Relaxed structures: R-3m LaCuO2(01-12) on Pnma CaSnO3(010)

4 cells of LaCuO2(01-12) on 3 of CaSnO3(010), with [2-1-10] along [101]; the film is strained by +3.7% and −2.4% in the plane and −0.3% along its normal. The learned potential PET-MAD placed the film on the substrate, for up to three pairs of terminations. DFT then relaxed up to 6 Å on each side of the interface, with the rest of the substrate held and the rest of the film rigid, and the same atoms of each slab alone.

The interface (30 Ca, 24 Cu, 24 La, 138 O and 30 Sn atoms), relaxed in r2SCAN+rVV10:
246
Lattice="5.5101 5.6828 0 -11.0202 5.6828 0 0 0 50.4" pbc="T T F"
O -2.284 2.615 7.313
O -5.982 5.455 7.314
O -0.472 5.455 7.314
O 5.038 5.455 7.314
O -7.794 8.298 7.313
O -2.284 8.298 7.313
Ca -5.636 3.196 7.503
Ca -0.126 3.196 7.503
Ca -8.137 6.036 7.502
Ca -2.627 6.036 7.502
Ca 2.883 6.036 7.502
Ca -5.636 8.879 7.503
O 1.038 1.751 8.879
O -3.792 4.591 8.879
O 1.718 4.591 8.879
O -4.472 7.433 8.879
O 1.038 7.433 8.879
O -3.792 10.274 8.879
Sn -2.772 2.852 9.27
Sn 2.738 2.852 9.27
Sn -11.002 5.694 9.271
Sn -5.492 5.694 9.271
Sn 0.018 5.694 9.271
Sn -2.772 8.534 9.27
O -1.706 1.102 9.691
O -6.557 3.944 9.691
O -1.047 3.944 9.691
O -7.216 6.785 9.691
O -1.706 6.785 9.691
O -6.557 9.626 9.691
O -3.326 3.063 11.245
O 2.184 3.063 11.245
O -10.449 5.904 11.245
O -4.939 5.904 11.245
O 0.571 5.904 11.245
O -3.326 8.746 11.245
Ca -0.071 2.531 11.259
Ca -8.195 5.372 11.259
Ca -2.684 5.372 11.259
Ca 2.826 5.372 11.259
Ca -5.581 8.214 11.259
Ca -0.071 8.214 11.259
O -1.668 1.141 12.788
O -6.597 3.983 12.788
O -1.087 3.982 12.788
O -7.179 6.824 12.788
O -1.668 6.824 12.788
O -6.597 9.665 12.788
Sn 0 0 13.213
Sn -2.755 2.841 13.213
Sn 2.755 2.841 13.213
Sn -5.51 5.683 13.213
Sn 0 5.683 13.213
Sn -2.755 8.524 13.213
O 1.087 1.7 13.639
O -3.842 4.542 13.639
O 1.668 4.542 13.639
O -4.423 7.383 13.639
O 1.087 7.383 13.639
O -3.842 10.224 13.639
O -2.185 2.624 15.184
Ca -5.433 3.147 15.184
Ca 0.077 3.147 15.184
O -6.08 5.465 15.184
O -0.57 5.465 15.184
O 4.94 5.465 15.184
Ca -8.342 5.989 15.184
Ca -2.832 5.989 15.184
Ca 2.678 5.989 15.184
O -7.695 8.307 15.184
O -2.185 8.307 15.184
Ca -5.433 8.83 15.184
O 1.087 1.7 16.73
O -3.842 4.542 16.73
O 1.668 4.542 16.73
O -4.423 7.383 16.73
O 1.087 7.383 16.73
O -3.842 10.224 16.73
Sn 0 0 17.156
Sn -2.755 2.841 17.156
Sn 2.755 2.841 17.156
Sn -5.51 5.683 17.156
Sn 0 5.683 17.156
Sn -2.755 8.524 17.156
O -1.668 1.141 17.581
O -6.597 3.983 17.581
O -1.087 3.982 17.581
O -7.179 6.824 17.581
O -1.668 6.824 17.581
O -6.597 9.665 17.581
Ca -0.077 2.535 19.127
O -3.325 3.059 19.127
O 2.185 3.059 19.127
Ca -8.188 5.377 19.127
Ca -2.678 5.377 19.127
Ca 2.832 5.377 19.127
O -10.45 5.9 19.127
O -4.94 5.9 19.127
O 0.57 5.9 19.127
Ca -5.588 8.218 19.127
Ca -0.077 8.218 19.127
O -3.325 8.742 19.127
O -1.102 3.996 20.641
O -6.606 9.662 20.646
O -1.666 1.144 20.671
O -6.573 3.956 20.718
O -7.162 6.807 20.674
O -1.66 6.851 20.655
Sn -2.76 2.854 21.078
Sn -5.5 5.675 21.113
Sn -0.002 5.679 21.076
Sn -8.26 8.514 21.096
Sn -2.763 8.51 21.123
Sn -5.498 11.35 21.069
O 1.091 1.695 21.511
O 1.665 4.535 21.473
O 1.1 7.373 21.504
O -3.819 10.22 21.486
O -3.851 4.545 21.591
O -4.417 7.358 21.6
O -2.219 2.674 23.019
Ca -5.467 3.071 23.004
O 5.011 5.449 23.005
O -0.591 5.549 23.017
Ca 2.756 5.966 22.981
Ca 0.065 3.132 23.07
O -6.095 5.397 23.11
Ca -8.39 5.98 23.053
O -7.693 8.256 23.057
Ca -5.419 8.825 23.148
Ca -2.837 5.988 23.23
O -2.241 8.349 23.156
O 1.594 4.481 24.377
O 1.179 1.605 24.641
O -3.857 10.264 24.64
O 1.032 7.475 24.7
O -4.41 7.33 24.801
O -3.863 4.534 24.919
Sn -2.666 2.772 25.005
Sn 2.712 2.924 25.012
Sn -5.561 5.665 25.031
Sn 0.053 5.692 24.951
Sn 5.434 5.715 25.015
O -1.816 0.955 25.089
Sn -2.756 8.586 25.182
O -6.523 9.575 25.195
O -1.088 4.013 25.271
O -7.11 6.866 25.53
O -1.663 6.856 25.461
O -6.626 4.087 25.796
O 0.337 5.702 26.986
O -3.556 9.093 27.017
O -2.744 2.62 27.061
O 2.532 2.883 27.092
O 0.001 0.038 27.207
La -8.539 5.842 27.23
Cu 1.469 4.324 27.343
La -2.134 5.083 27.313
La 0.32 8.111 27.264
La -5.875 8.724 27.298
Cu -1.444 1.268 27.354
O -4.345 4.556 28.193
O -1.628 7.227 28.329
Cu -5.572 5.795 28.456
O -6.885 6.984 28.491
Cu -2.932 8.517 28.732
O -1.642 4.517 29.612
O 1.087 7.438 29.586
O -8.851 5.679 29.69
O -5.67 9.02 29.784
Cu 2.171 6.117 30.179
Cu -0.453 3.34 30.253
Cu -7.579 4.543 30.32
La -5.547 11.277 30.326
La -3.857 3.921 30.442
Cu -4.552 7.703 30.383
La -8 8.139 30.364
La -1.061 6.736 30.47
O 0.688 2.167 30.998
O 3.199 4.852 30.967
O -6.279 3.539 31.061
O -3.555 6.365 31.071
O -3.895 3.936 32.8
O -1.14 6.778 32.8
O -8.027 8.198 32.8
O -5.272 11.04 32.8
La 0.689 1.994 33.457
Cu -2.759 2.707 33.453
La -6.199 3.415 33.457
La 3.444 4.836 33.457
Cu -0.004 5.548 33.453
La -3.444 6.256 33.457
Cu -6.892 6.969 33.453
Cu -4.137 9.81 33.453
O -1.623 1.479 34.111
O 1.132 4.321 34.111
O -5.755 5.741 34.111
O -3 8.583 34.111
O 0.788 1.949 35.88
O -6.1 3.369 35.88
O 3.543 4.79 35.88
O -3.345 6.211 35.88
La -1.517 1.427 36.537
La 1.238 4.269 36.537
Cu -2.209 4.981 36.533
La -5.649 5.689 36.537
Cu -9.097 6.402 36.533
Cu 0.546 7.822 36.533
La -2.894 8.531 36.537
Cu -6.342 9.243 36.533
O -1.073 3.754 37.191
O -7.961 5.174 37.191
O 1.682 6.595 37.191
O -5.206 8.016 37.191
O -1.442 1.36 38.946
O 1.313 4.201 38.946
O -5.575 5.622 38.946
O -2.819 8.463 38.946
Cu 2.444 2.982 39.612
La -0.982 3.668 39.617
Cu -4.443 4.403 39.612
La -7.869 5.089 39.617
Cu 5.199 5.824 39.612
La 1.774 6.51 39.617
Cu -1.688 7.245 39.612
La -5.114 7.931 39.617
O -3.315 3.177 40.288
O -0.56 6.018 40.288
O -7.447 7.439 40.288
O -4.692 10.28 40.288
O -0.896 3.597 41.99
O -7.783 5.018 41.99
O 1.859 6.439 41.99
O -5.028 7.859 41.99
Cu 0.264 2.339 42.514
Cu -6.624 3.76 42.514
Cu 3.019 5.181 42.514
Cu -3.869 6.601 42.514
La -3.288 3.161 42.614
La -0.533 6.003 42.614
La -7.42 7.423 42.614
La -4.665 10.265 42.614
O -2.731 5.369 43.108
O -9.619 6.79 43.108
O 0.024 8.211 43.108
O -6.864 9.631 43.108

The strained slab of R-3m LaCuO2(01-12) alone (24 Cu, 24 La and 48 O atoms), relaxed in r2SCAN+rVV10:
96
Lattice="5.5101 5.6828 0 -11.0202 5.6828 0 0 0 30.24" pbc="T T F"
O -2.25 2.332 6.971
O 0.505 5.175 6.968
O -6.383 6.595 6.971
O -3.628 9.437 6.97
La -1.696 4.545 7.495
La -8.583 5.967 7.495
La 1.06 7.386 7.495
La -5.828 8.807 7.495
Cu -1.11 1.11 7.571
Cu 1.645 3.953 7.568
Cu -5.242 5.373 7.57
Cu -2.487 8.214 7.569
O -4.09 4.117 8.101
O -1.336 6.959 8.1
O -8.224 8.38 8.1
O -5.468 11.221 8.102
O -1.661 4.521 9.822
O -8.548 5.942 9.821
O 1.093 7.361 9.821
O -5.795 8.781 9.822
Cu -0.535 3.297 10.487
La -4.002 4.031 10.493
Cu -7.421 4.719 10.486
Cu 2.22 6.139 10.486
La -1.249 6.875 10.492
Cu -4.668 7.558 10.487
La -8.136 8.295 10.492
La -5.379 11.134 10.493
O 0.587 2.083 11.161
O -6.3 3.504 11.161
O 3.342 4.925 11.161
O -3.546 6.345 11.161
O -3.905 3.94 12.927
O -1.15 6.781 12.927
O -8.038 8.202 12.927
O -5.283 11.043 12.927
La 0.678 1.998 13.583
Cu -2.77 2.71 13.58
La -6.21 3.418 13.583
La 3.433 4.839 13.583
Cu -0.015 5.552 13.58
La -3.455 6.26 13.583
Cu -6.902 6.972 13.58
Cu -4.147 9.814 13.58
O -1.633 1.483 14.237
O 1.122 4.324 14.237
O -5.766 5.745 14.237
O -3.011 8.586 14.237
O 0.777 1.952 16.006
O -6.111 3.373 16.006
O 3.532 4.794 16.006
O -3.356 6.214 16.006
La -1.527 1.431 16.663
La 1.228 4.272 16.663
Cu -2.22 4.985 16.659
La -5.66 5.693 16.663
Cu -9.108 6.405 16.659
Cu 0.535 7.826 16.659
La -2.905 8.534 16.663
Cu -6.353 9.247 16.659
O -1.084 3.757 17.317
O -7.971 5.178 17.317
O 1.671 6.599 17.317
O -5.216 8.019 17.317
O -1.452 1.363 19.072
O 1.302 4.205 19.072
O -5.585 5.625 19.072
O -2.83 8.467 19.072
Cu 2.434 2.986 19.738
La -0.992 3.672 19.743
Cu -4.454 4.407 19.738
La -7.88 5.093 19.743
Cu 5.189 5.827 19.738
La 1.763 6.513 19.743
Cu -1.699 7.248 19.738
La -5.125 7.934 19.743
O -3.325 3.18 20.414
O -0.57 6.022 20.414
O -7.458 7.443 20.414
O -4.703 10.284 20.414
O -0.906 3.601 22.116
O -7.794 5.021 22.116
O 1.849 6.442 22.116
O -5.039 7.863 22.116
Cu 0.253 2.343 22.64
Cu -6.635 3.764 22.64
Cu 3.008 5.184 22.64
Cu -3.88 6.605 22.64
La -3.298 3.165 22.741
La -0.543 6.006 22.741
La -7.431 7.427 22.741
La -4.676 10.268 22.741
O -2.742 5.373 23.234
O -9.629 6.793 23.234
O 0.013 8.214 23.234
O -6.874 9.635 23.234

The interface (30 Ca, 24 Cu, 24 La, 138 O and 30 Sn atoms), relaxed in r2SCAN+rVV10:
246
Lattice="5.5101 5.6828 0 -11.0202 5.6828 0 0 0 50.4" pbc="T T F"
O -1.742 1.106 7.034
O -6.525 3.949 7.033
O -1.015 3.949 7.033
O -7.252 6.789 7.034
O -1.742 6.789 7.034
O -6.525 9.632 7.033
Sn -2.663 2.872 7.445
Sn -5.601 5.712 7.445
Sn -0.091 5.712 7.445
Sn 5.419 5.712 7.445
Sn -8.173 8.554 7.445
Sn -2.663 8.554 7.445
O 1.173 1.613 7.783
O -3.928 4.454 7.784
O 1.582 4.454 7.784
O -4.337 7.296 7.783
O 1.173 7.296 7.783
O -3.928 10.136 7.784
Ca -5.409 3.129 9.316
Ca 0.101 3.129 9.316
Ca -8.367 5.971 9.316
Ca -2.856 5.971 9.316
Ca 2.654 5.971 9.316
Ca -5.409 8.812 9.316
O -2.178 2.624 9.399
O -6.087 5.465 9.4
O -0.577 5.465 9.4
O 4.933 5.465 9.4
O -7.688 8.307 9.399
O -2.178 8.307 9.399
O 1.091 1.69 10.903
O -3.847 4.531 10.904
O 1.664 4.531 10.904
O -4.42 7.373 10.903
O 1.09 7.373 10.903
O -3.847 10.214 10.904
Sn -2.755 2.835 11.357
Sn -5.51 5.676 11.358
Sn 0 5.676 11.358
Sn -8.265 8.518 11.357
Sn -2.755 8.518 11.357
Sn -5.51 11.359 11.358
O -1.668 1.141 11.781
O -6.597 3.983 11.781
O -1.087 3.982 11.781
O -7.179 6.824 11.781
O -1.668 6.824 11.781
O -6.597 9.665 11.781
Ca -0.077 2.535 13.327
O -3.325 3.059 13.327
O 2.185 3.059 13.327
Ca -8.188 5.377 13.327
Ca -2.678 5.377 13.327
Ca 2.832 5.377 13.327
O -10.45 5.9 13.327
O -4.94 5.9 13.327
O 0.57 5.9 13.327
Ca -5.588 8.218 13.327
Ca -0.077 8.218 13.327
O -3.325 8.742 13.327
O -1.668 1.141 14.873
O -6.597 3.983 14.873
O -1.087 3.982 14.873
O -7.179 6.824 14.873
O -1.668 6.824 14.873
O -6.597 9.665 14.873
Sn 0 0 15.298
Sn -2.755 2.841 15.298
Sn 2.755 2.841 15.298
Sn -5.51 5.683 15.298
Sn 0 5.683 15.298
Sn -2.755 8.524 15.298
O 1.087 1.7 15.723
O -3.842 4.542 15.723
O 1.668 4.542 15.723
O -4.423 7.383 15.723
O 1.087 7.383 15.723
O -3.842 10.224 15.723
O -2.185 2.624 17.269
Ca -5.433 3.147 17.269
Ca 0.077 3.147 17.269
O -6.08 5.465 17.269
O -0.57 5.465 17.269
O 4.94 5.465 17.269
Ca -8.342 5.989 17.269
Ca -2.832 5.989 17.269
Ca 2.678 5.989 17.269
O -7.695 8.307 17.269
O -2.185 8.307 17.269
Ca -5.433 8.83 17.269
O 1.087 1.7 18.815
O -3.842 4.542 18.815
O 1.668 4.542 18.815
O -4.423 7.383 18.815
O 1.087 7.383 18.815
O -3.842 10.224 18.815
Sn 0 0 19.241
Sn -2.755 2.841 19.241
Sn 2.755 2.841 19.241
Sn -5.51 5.683 19.241
Sn 0 5.683 19.241
Sn -2.755 8.524 19.241
O -1.668 1.141 19.666
O -6.597 3.983 19.666
O -1.087 3.982 19.666
O -7.179 6.824 19.666
O -1.668 6.824 19.666
O -6.597 9.665 19.666
Ca -0.113 2.56 21.225
O 2.154 3.108 21.169
Ca -8.185 5.352 21.18
Ca -2.635 5.365 21.231
Ca 2.774 5.412 21.186
O -10.433 5.94 21.155
O -4.903 5.861 21.221
O 0.5 5.908 21.247
Ca -5.569 8.187 21.172
Ca -0.051 8.229 21.225
O -3.303 8.7 21.195
O -3.301 3.058 21.262
O -7.158 6.84 22.618
O -6.571 9.666 22.724
O -1.683 1.125 22.772
O -6.545 3.946 22.798
O -1.129 3.978 22.857
O -1.723 6.785 22.895
Sn -10.966 5.673 23.084
Sn -8.253 8.519 23.091
Sn -5.527 5.714 23.192
Sn -2.77 8.55 23.175
Sn -2.817 2.825 23.302
Sn 0.005 5.703 23.281
O 1.092 1.72 23.447
O -3.712 10.326 23.373
O 1.671 4.545 23.518
O -4.462 7.434 23.567
O 0.983 7.453 23.65
O -3.889 4.545 23.802
Ca -0.025 3.05 24.87
Ca 3.053 5.735 24.88
Ca -8.469 6.117 24.965
O -7.785 8.33 25.041
Ca -5.636 8.838 24.952
Ca -5.701 3.332 25.108
O -6.186 5.674 25.128
Ca -2.681 6.088 25.07
O -5.705 11.126 25.072
O -2.449 8.49 25.195
O -2.224 2.421 25.253
O -0.398 5.405 25.297
O 0.419 2.648 27.059
O 2.959 5.328 27.092
O -3.71 6.626 27.073
O -6.316 3.895 27.318
La -6.002 6.215 27.517
La 0.687 4.96 27.616
La -3.06 8.906 27.586
La -1.815 1.899 27.662
Cu -9.495 7.06 27.683
Cu -6.833 9.817 27.673
Cu -2.743 5.421 27.958
O -5.516 8.628 28.024
Cu -5.217 2.761 28.073
O -8.386 5.691 28.053
O -1.543 4.205 28.412
O 1.416 7.144 28.43
O -5.869 6.102 29.94
O 0.995 4.64 29.991
O -3.095 8.902 29.972
O -1.682 1.79 30.081
Cu 2.148 3.411 30.606
Cu -4.73 4.849 30.581
La -8.17 5.57 30.626
Cu -1.954 7.683 30.642
La -5.436 8.428 30.61
Cu -0.549 0.564 30.69
La -1.282 4.113 30.738
La 1.53 6.925 30.752
O -7.732 7.889 31.297
O -4.932 10.7 31.322
O -3.641 3.643 31.353
O -0.843 6.482 31.363
O -1.189 4.049 33.109
O -8.076 5.47 33.109
O 1.566 6.891 33.109
O -5.321 8.311 33.109
Cu -0.053 2.82 33.762
La -3.493 3.528 33.765
Cu -6.941 4.24 33.762
Cu 2.702 5.661 33.762
La -0.738 6.369 33.765
Cu -4.186 7.082 33.762
La -7.626 7.79 33.765
La -4.871 10.631 33.765
O 1.083 1.592 34.419
O -5.804 3.013 34.419
O 3.838 4.434 34.419
O -3.049 5.854 34.419
O -3.394 3.482 36.188
O -0.639 6.324 36.188
O -7.527 7.744 36.188
O -4.772 10.586 36.188
La 1.189 1.54 36.845
Cu -2.259 2.253 36.841
La -5.699 2.961 36.845
La 3.944 4.382 36.845
Cu 0.497 5.094 36.841
La -2.944 5.802 36.845
Cu -6.391 6.515 36.841
Cu -3.636 9.356 36.841
O -1.122 1.025 37.499
O 1.633 3.867 37.499
O -5.255 5.287 37.499
O -2.5 8.129 37.499
O 1.264 1.473 39.254
O 4.019 4.314 39.254
O -2.869 5.735 39.254
O -0.113 8.576 39.254
La -1.031 0.94 39.925
La 1.724 3.781 39.925
Cu -1.737 4.516 39.92
La -5.163 5.202 39.925
Cu -8.625 5.937 39.92
Cu 1.018 7.357 39.92
La -2.408 8.043 39.925
Cu -5.87 8.778 39.92
O -0.609 3.29 40.596
O -7.496 4.711 40.596
O 2.146 6.131 40.596
O -4.741 7.552 40.596
O -0.945 0.869 42.298
O 1.81 3.71 42.298
O -5.077 5.131 42.298
O -2.322 7.972 42.298
Cu -3.918 3.873 42.822
Cu -1.163 6.714 42.822
Cu -8.051 8.135 42.822
Cu -5.296 10.976 42.822
La -0.582 3.274 42.922
La -7.47 4.695 42.922
La 2.173 6.115 42.922
La -4.714 7.536 42.922
O -2.78 2.641 43.416
O -0.025 5.482 43.416
O -6.913 6.903 43.416
O -4.158 9.744 43.416
